Relaxed point defects in Mg2TeSe (R3m)

Each is one defect in a periodic cell, named by the atoms that it adds and removes. Nearby atoms may have rearranged, and its site needn't be the most stable one. Unless it was free, the lattice is the bulk crystal's, which may come from another functional.

As in place of one Te atom (AsMg24Se12Te11, charge +1), relaxed in HSE06:
48
Lattice="-8.7358 2.5218 -7.1566 -2.1839 -8.8263 -7.1566 -10.9197 1.2609 7.1566" pbc="T T T"
Se -10.818 -6.405 -11.6
Mg -10.892 -3.818 -11.003
Te -8.677 -0.228 -8.251
Te -6.524 -3.997 -8.211
Te -10.98 -3.84 -8.238
Te -15.588 -3.727 -8.204
Mg -13.282 -4.96 -7.258
Mg -6.484 -1.47 -7.159
Mg -8.813 -5.096 -7.12
Mg -17.853 -4.951 -7.146
Mg -10.898 -1.353 -7.124
Mg -8.293 2.054 -6.906
Se -13.151 -4.91 -4.707
Se -8.833 -5.072 -4.553
Se -4.367 -5.094 -4.573
Se -17.509 -5.031 -4.583
Se -19.679 -1.265 -4.623
Se -10.912 -1.266 -4.575
Se -6.542 -1.333 -4.584
Se -15.322 -1.191 -4.583
Se -13.018 2.528 -4.497
Mg -15.221 -6.231 -3.958
Mg -4.345 -2.555 -3.863
Mg -11.085 -6.264 -3.812
Mg -6.613 -6.267 -3.832
Mg -8.754 -2.556 -3.822
Mg -17.489 -2.49 -3.84
Mg -13.139 -2.441 -3.846
Mg -10.862 1.205 -3.753
Mg -15.296 1.312 -3.816
Mg -6.463 1.152 -3.721
Te -14.331 -6.234 -1.154
As -11.58 -6.081 -1.178
Te -4.303 -2.553 -1.063
Te -13.168 -2.284 -1.07
Te -8.829 -2.55 -1.042
Te -6.367 1.169 -0.958
Te -10.869 1.296 -0.997
Te -15.398 1.364 -1.026
Mg -15.15 -3.775 0.025
Mg -11.109 -3.753 -0.036
Mg -6.59 -3.715 0.011
Mg -8.69 -0.021 0.036
Mg -13.138 0.199 0.05
Mg -4.267 -0.145 0.152
Se -13.109 0.05 2.614
Se -8.744 0.042 2.598
Mg -10.911 -1.258 3.272

As in place of one Te atom (AsMg24Se12Te11, atomic moments summing to 0.5 μB), relaxed in HSE06:
48
Lattice="-8.7358 2.5218 -7.1566 -2.1839 -8.8263 -7.1566 -10.9197 1.2609 7.1566" pbc="T T T"
Se -10.873 -6.277 -11.699
Mg -10.929 -3.753 -10.96
Te -4.244 -7.559 -8.206
Te -15.394 -3.814 -8.205
Te -6.609 -3.809 -8.233
Te -10.954 -3.723 -8.187
Te -8.665 0.121 -8.205
Mg -17.642 -5.096 -7.18
Mg -8.797 -5.084 -7.172
Mg -4.4 -5.023 -7.167
Mg -6.552 -1.291 -7.165
Mg -10.87 -1.182 -7.151
Mg -13.149 -5.023 -7.149
Mg -21.639 -4.912 -7.091
Se -17.481 -5.062 -4.596
Se -8.74 -5.051 -4.606
Se -13.095 -5.041 -4.583
Se -4.383 -5.042 -4.592
Se -19.674 -1.267 -4.597
Se -15.293 -1.27 -4.599
Se -6.557 -1.276 -4.591
Se -10.905 -1.245 -4.586
Se -13.082 2.52 -4.586
Mg -17.484 -2.533 -3.861
Mg -13.1 -2.518 -3.852
Mg -15.28 1.254 -3.851
Mg -15.275 -6.295 -3.846
Mg -10.903 -6.301 -3.759
Mg -6.567 -6.302 -3.838
Mg -8.739 -2.544 -3.84
Mg -4.367 -2.523 -3.845
Mg -6.53 1.237 -3.807
Mg -10.895 1.273 -3.841
As -10.818 -6.265 -1.144
Te -8.819 -2.625 -1.051
Te -13.137 -2.499 -1.068
Te -4.37 -2.525 -1.057
Te -15.277 1.211 -1.067
Te -10.885 1.275 -1.057
Te -6.525 1.194 -1.033
Mg -11.057 -3.928 -0.022
Mg -6.569 -3.801 -0.009
Mg -8.743 -0.071 0.005
Mg -13.069 0.013 0.013
Mg -4.282 0 0.006
Se -13.096 0.001 2.581
Se -8.726 -0.004 2.571
Mg -10.903 -1.26 3.31
